Relaxed structures from a DFT study of the reaction SiH3Cl(g) → SiH2Cl* + H* (dissociative adsorption) at the two atoms of one dimer (bare Ge and bare Ge) on clean Si(001)-2×1

They can include metastable forms and reference structures, such as a clean host or a free molecule. Learned potentials proposed many of the starting structures, and made any amorphous part.

A slab (ClGe2H35Si111), relaxed in r2SCAN+rVV10 with the first 64 atoms held:
149
Lattice="15.3748 0 0 0 15.3748 0 0 0 27.5" pbc="T T F"
H 1.922 0.789 6
H 5.766 0.789 6
H 9.609 0.789 6
H 13.453 0.789 6
H 1.922 3.055 6
H 5.766 3.055 6
H 9.609 3.055 6
H 13.453 3.055 6
H 1.922 4.633 6
H 5.766 4.633 6
H 9.609 4.633 6
H 13.453 4.633 6
H 1.922 6.899 6
H 5.766 6.899 6
H 9.609 6.899 6
H 13.453 6.899 6
H 1.922 8.476 6
H 5.766 8.476 6
H 9.609 8.476 6
H 13.453 8.476 6
H 1.922 10.742 6
H 5.766 10.742 6
H 9.609 10.742 6
H 13.453 10.742 6
H 1.922 12.32 6
H 5.766 12.32 6
H 9.609 12.32 6
H 13.453 12.32 6
H 1.922 14.586 6
H 5.766 14.586 6
H 9.609 14.586 6
H 13.453 14.586 6
Si 1.922 1.922 6.968
Si 5.766 1.922 6.968
Si 9.609 1.922 6.968
Si 13.453 1.922 6.968
Si 1.922 5.766 6.968
Si 5.766 5.766 6.968
Si 9.609 5.766 6.968
Si 13.453 5.766 6.968
Si 1.922 9.609 6.968
Si 5.766 9.609 6.968
Si 9.609 9.609 6.968
Si 13.453 9.609 6.968
Si 1.922 13.453 6.968
Si 5.766 13.453 6.968
Si 9.609 13.453 6.968
Si 13.453 13.453 6.968
Si 0 1.922 8.327
Si 3.844 1.922 8.327
Si 7.687 1.922 8.327
Si 11.531 1.922 8.327
Si 0 5.766 8.327
Si 3.844 5.766 8.327
Si 7.687 5.766 8.327
Si 11.531 5.766 8.327
Si 0 9.609 8.327
Si 3.844 9.609 8.327
Si 7.687 9.609 8.327
Si 11.531 9.609 8.327
Si 0 13.453 8.327
Si 3.844 13.453 8.327
Si 7.687 13.453 8.327
Si 11.531 13.453 8.327
Si 3.909 0 9.683
Si 7.671 -0.001 9.686
Si 11.596 -0.001 9.681
Si 15.36 0 9.684
Si 3.861 3.843 9.685
Si 7.628 3.846 9.69
Si 11.541 3.844 9.687
Si 15.312 3.842 9.678
Si 3.907 7.686 9.682
Si 7.669 7.687 9.685
Si 11.592 7.686 9.682
Si 15.357 7.687 9.684
Si 3.861 11.533 9.683
Si 7.628 11.53 9.687
Si 11.547 11.533 9.683
Si 15.312 11.533 9.677
Si 1.955 0.001 10.941
Si 1.89 3.844 10.939
Si 1.952 7.687 10.939
Si 9.637 7.684 10.941
Si 1.89 11.534 10.936
Si 9.641 15.373 10.941
Si 9.579 3.855 10.962
Si 9.584 11.527 10.95
Si 5.794 0 11.145
Si 13.483 -0.001 11.138
Si 5.735 3.841 11.145
Si 13.425 3.839 11.13
Si 5.792 7.684 11.144
Si 13.48 7.687 11.138
Si 5.736 11.534 11.14
Si 13.427 11.537 11.129
Si 1.921 1.924 12.268
Si 9.615 1.918 12.27
Si 1.918 5.765 12.268
Si 9.607 5.781 12.293
Si 1.916 9.612 12.261
Si 9.618 9.601 12.269
Si 1.92 13.453 12.267
Si 9.61 13.452 12.274
Si 13.453 1.921 12.542
Si 13.446 5.756 12.533
Si 5.757 9.611 12.544
Si 13.448 9.621 12.53
Si 13.452 13.452 12.545
Si 5.764 1.919 12.556
Si 5.757 5.761 12.557
Si 5.764 13.454 12.556
Si 3.732 1.819 13.809
Si 11.433 1.808 13.802
Si 0.102 2.031 13.799
Si 7.798 2.011 13.804
Si 0.092 5.646 13.79
Si 7.785 5.633 13.802
Si 3.728 5.872 13.81
Si 11.442 5.875 13.809
Si 3.728 9.508 13.797
Si 11.441 9.505 13.799
Si 0.093 9.727 13.787
Si 7.798 9.732 13.762
Si 0.102 13.342 13.8
Si 7.793 13.346 13.812
Si 3.733 13.565 13.807
Si 11.43 13.562 13.807
Si 0.977 0 14.535
Si 2.838 3.846 14.543
Si 10.557 3.844 14.512
Si 0.951 7.687 14.511
Si 2.842 11.536 14.533
Si 10.547 11.527 14.514
Si 8.694 15.366 14.542
Ge 8.607 7.689 14.712
Si 8.342 3.826 15.239
Si 3.166 7.694 15.24
Si 8.321 11.516 15.242
Si 3.199 0.003 15.263
Si 10.919 -0.001 15.268
Si 0.61 3.844 15.268
Si 0.618 11.529 15.263
Ge 11.043 7.694 15.435
H 5.767 8.875 16.482
H 7.972 7.848 16.587
Si 6.632 8.002 17.297
Cl 5.857 6.124 17.437
H 6.922 8.54 18.64

A slab (ClGe2H35Si111), relaxed in r2SCAN+rVV10 with the first 64 atoms held:
149
Lattice="15.3748 0 0 0 15.3748 0 0 0 27.5" pbc="T T F"
H 1.922 0.789 6
H 5.766 0.789 6
H 9.609 0.789 6
H 13.453 0.789 6
H 1.922 3.055 6
H 5.766 3.055 6
H 9.609 3.055 6
H 13.453 3.055 6
H 1.922 4.633 6
H 5.766 4.633 6
H 9.609 4.633 6
H 13.453 4.633 6
H 1.922 6.899 6
H 5.766 6.899 6
H 9.609 6.899 6
H 13.453 6.899 6
H 1.922 8.476 6
H 5.766 8.476 6
H 9.609 8.476 6
H 13.453 8.476 6
H 1.922 10.742 6
H 5.766 10.742 6
H 9.609 10.742 6
H 13.453 10.742 6
H 1.922 12.32 6
H 5.766 12.32 6
H 9.609 12.32 6
H 13.453 12.32 6
H 1.922 14.586 6
H 5.766 14.586 6
H 9.609 14.586 6
H 13.453 14.586 6
Si 1.922 1.922 6.968
Si 5.766 1.922 6.968
Si 9.609 1.922 6.968
Si 13.453 1.922 6.968
Si 1.922 5.766 6.968
Si 5.766 5.766 6.968
Si 9.609 5.766 6.968
Si 13.453 5.766 6.968
Si 1.922 9.609 6.968
Si 5.766 9.609 6.968
Si 9.609 9.609 6.968
Si 13.453 9.609 6.968
Si 1.922 13.453 6.968
Si 5.766 13.453 6.968
Si 9.609 13.453 6.968
Si 13.453 13.453 6.968
Si 0 1.922 8.327
Si 3.844 1.922 8.327
Si 7.687 1.922 8.327
Si 11.531 1.922 8.327
Si 0 5.766 8.327
Si 3.844 5.766 8.327
Si 7.687 5.766 8.327
Si 11.531 5.766 8.327
Si 0 9.609 8.327
Si 3.844 9.609 8.327
Si 7.687 9.609 8.327
Si 11.531 9.609 8.327
Si 0 13.453 8.327
Si 3.844 13.453 8.327
Si 7.687 13.453 8.327
Si 11.531 13.453 8.327
Si 3.909 0 9.683
Si 7.671 0.001 9.686
Si 11.596 0.001 9.681
Si 15.36 0 9.684
Si 3.86 3.842 9.683
Si 7.628 3.845 9.687
Si 11.547 3.842 9.683
Si 15.312 3.841 9.677
Si 3.907 7.688 9.682
Si 7.669 7.688 9.685
Si 11.592 7.688 9.682
Si 15.357 7.688 9.684
Si 3.86 11.532 9.685
Si 7.628 11.529 9.69
Si 11.542 11.53 9.687
Si 15.312 11.533 9.678
Si 1.955 -0.001 10.941
Si 9.641 0.002 10.941
Si 1.89 3.841 10.936
Si 1.952 7.689 10.939
Si 9.637 7.69 10.94
Si 1.89 11.531 10.939
Si 9.585 3.847 10.95
Si 9.579 11.519 10.962
Si 5.794 0 11.144
Si 13.483 0.001 11.139
Si 5.735 3.84 11.14
Si 13.427 3.838 11.129
Si 5.792 7.691 11.144
Si 13.48 7.688 11.138
Si 5.735 11.534 11.145
Si 13.425 11.536 11.13
Si 1.92 1.922 12.268
Si 9.61 1.922 12.275
Si 1.915 5.763 12.261
Si 9.618 5.773 12.268
Si 1.918 9.61 12.269
Si 9.607 9.594 12.294
Si 1.921 13.451 12.268
Si 9.615 13.456 12.27
Si 13.452 1.923 12.545
Si 5.757 5.764 12.544
Si 13.448 5.754 12.531
Si 13.446 9.619 12.533
Si 13.453 13.454 12.543
Si 5.764 1.921 12.555
Si 5.757 9.614 12.556
Si 5.764 13.456 12.557
Si 3.734 1.812 13.807
Si 11.43 1.814 13.808
Si 0.102 2.031 13.8
Si 7.792 2.028 13.813
Si 0.094 5.647 13.787
Si 7.799 5.642 13.76
Si 3.728 5.869 13.796
Si 11.44 5.871 13.799
Si 3.729 9.504 13.81
Si 11.441 9.501 13.809
Si 0.092 9.727 13.791
Si 7.785 9.742 13.803
Si 0.102 13.343 13.799
Si 7.799 13.362 13.803
Si 3.732 13.558 13.809
Si 11.432 13.567 13.802
Si 0.977 -0.001 14.536
Si 8.694 0.008 14.542
Si 2.844 3.841 14.533
Si 10.547 3.849 14.514
Si 0.952 7.687 14.511
Si 2.839 11.531 14.543
Si 10.555 11.532 14.512
Ge 8.606 7.685 14.712
Si 8.321 3.859 15.242
Si 3.167 7.682 15.24
Si 8.339 11.548 15.242
Si 3.2 -0.001 15.263
Si 10.919 0.002 15.268
Si 0.619 3.845 15.261
Si 0.612 11.53 15.267
Ge 11.042 7.682 15.435
H 5.767 6.491 16.471
H 7.973 7.518 16.584
Si 6.635 7.351 17.297
Cl 5.861 9.226 17.47
H 6.932 6.79 18.629

A slab (ClGe2H35Si111), relaxed in r2SCAN+rVV10 with the first 64 atoms held:
149
Lattice="15.3748 0 0 0 15.3748 0 0 0 27.5" pbc="T T F"
H 1.922 0.789 6
H 5.766 0.789 6
H 9.609 0.789 6
H 13.453 0.789 6
H 1.922 3.055 6
H 5.766 3.055 6
H 9.609 3.055 6
H 13.453 3.055 6
H 1.922 4.633 6
H 5.766 4.633 6
H 9.609 4.633 6
H 13.453 4.633 6
H 1.922 6.899 6
H 5.766 6.899 6
H 9.609 6.899 6
H 13.453 6.899 6
H 1.922 8.476 6
H 5.766 8.476 6
H 9.609 8.476 6
H 13.453 8.476 6
H 1.922 10.742 6
H 5.766 10.742 6
H 9.609 10.742 6
H 13.453 10.742 6
H 1.922 12.32 6
H 5.766 12.32 6
H 9.609 12.32 6
H 13.453 12.32 6
H 1.922 14.586 6
H 5.766 14.586 6
H 9.609 14.586 6
H 13.453 14.586 6
Si 1.922 1.922 6.968
Si 5.766 1.922 6.968
Si 9.609 1.922 6.968
Si 13.453 1.922 6.968
Si 1.922 5.766 6.968
Si 5.766 5.766 6.968
Si 9.609 5.766 6.968
Si 13.453 5.766 6.968
Si 1.922 9.609 6.968
Si 5.766 9.609 6.968
Si 9.609 9.609 6.968
Si 13.453 9.609 6.968
Si 1.922 13.453 6.968
Si 5.766 13.453 6.968
Si 9.609 13.453 6.968
Si 13.453 13.453 6.968
Si 0 1.922 8.327
Si 3.844 1.922 8.327
Si 7.687 1.922 8.327
Si 11.531 1.922 8.327
Si 0 5.766 8.327
Si 3.844 5.766 8.327
Si 7.687 5.766 8.327
Si 11.531 5.766 8.327
Si 0 9.609 8.327
Si 3.844 9.609 8.327
Si 7.687 9.609 8.327
Si 11.531 9.609 8.327
Si 0 13.453 8.327
Si 3.844 13.453 8.327
Si 7.687 13.453 8.327
Si 11.531 13.453 8.327
Si 3.908 -0.001 9.682
Si 7.671 0 9.686
Si 11.595 0 9.681
Si 15.358 0 9.684
Si 3.859 3.842 9.683
Si 7.629 3.845 9.687
Si 11.547 3.843 9.685
Si 15.312 3.843 9.679
Si 3.908 7.688 9.682
Si 7.67 7.687 9.686
Si 11.593 7.687 9.682
Si 15.357 7.687 9.685
Si 3.86 11.532 9.684
Si 7.629 11.53 9.688
Si 11.544 11.531 9.686
Si 15.311 11.532 9.678
Si 1.953 0.001 10.939
Si 1.89 3.844 10.939
Si 1.953 7.688 10.938
Si 9.639 7.687 10.941
Si 1.889 11.532 10.938
Si 9.641 15.373 10.94
Si 9.585 3.85 10.953
Si 9.582 11.521 10.957
Si 13.482 0.001 11.139
Si 5.735 3.839 11.138
Si 13.427 3.843 11.135
Si 5.793 7.689 11.142
Si 13.48 7.687 11.141
Si 5.735 11.535 11.141
Si 13.426 11.534 11.134
Si 5.793 15.372 11.142
Si 1.919 1.922 12.267
Si 9.61 1.92 12.269
Si 1.921 5.766 12.265
Si 9.615 5.774 12.279
Si 1.918 9.61 12.265
Si 9.61 9.596 12.283
Si 1.918 13.454 12.265
Si 9.612 13.454 12.272
Si 5.761 1.918 12.55
Si 13.451 1.924 12.545
Si 5.758 5.761 12.543
Si 13.448 5.76 12.543
Si 5.759 9.615 12.548
Si 13.448 9.616 12.538
Si 13.45 13.454 12.544
Si 5.764 13.454 12.556
Si 3.732 1.814 13.805
Si 11.427 1.816 13.804
Si 0.101 2.031 13.8
Si 7.79 2.014 13.799
Si 7.792 5.636 13.768
Si 0.101 5.657 13.796
Si 3.735 5.873 13.802
Si 11.437 5.878 13.816
Si 3.732 9.506 13.801
Si 11.437 9.504 13.807
Si 0.098 9.718 13.795
Si 7.79 9.735 13.783
Si 0.1 13.345 13.798
Si 7.795 13.349 13.809
Si 3.729 13.563 13.804
Si 11.43 13.568 13.806
Si 0.978 0.001 14.535
Si 2.847 3.845 14.534
Si 10.542 3.849 14.512
Si 0.981 7.688 14.531
Si 2.841 11.533 14.535
Si 10.551 11.533 14.516
Si 8.69 15.371 14.539
Ge 8.576 7.682 14.725
Si 8.314 3.837 15.233
Si 8.333 11.53 15.246
Si 3.2 0.001 15.262
Si 10.914 0.004 15.268
Si 0.622 3.846 15.259
Si 3.206 7.69 15.258
Si 0.615 11.53 15.259
Ge 11.018 7.698 15.438
Cl 7.239 7.64 17.089
H 9.522 5.946 17.647
Si 8.304 6.359 18.365
H 7.405 5.233 18.673
H 8.615 7.163 19.562
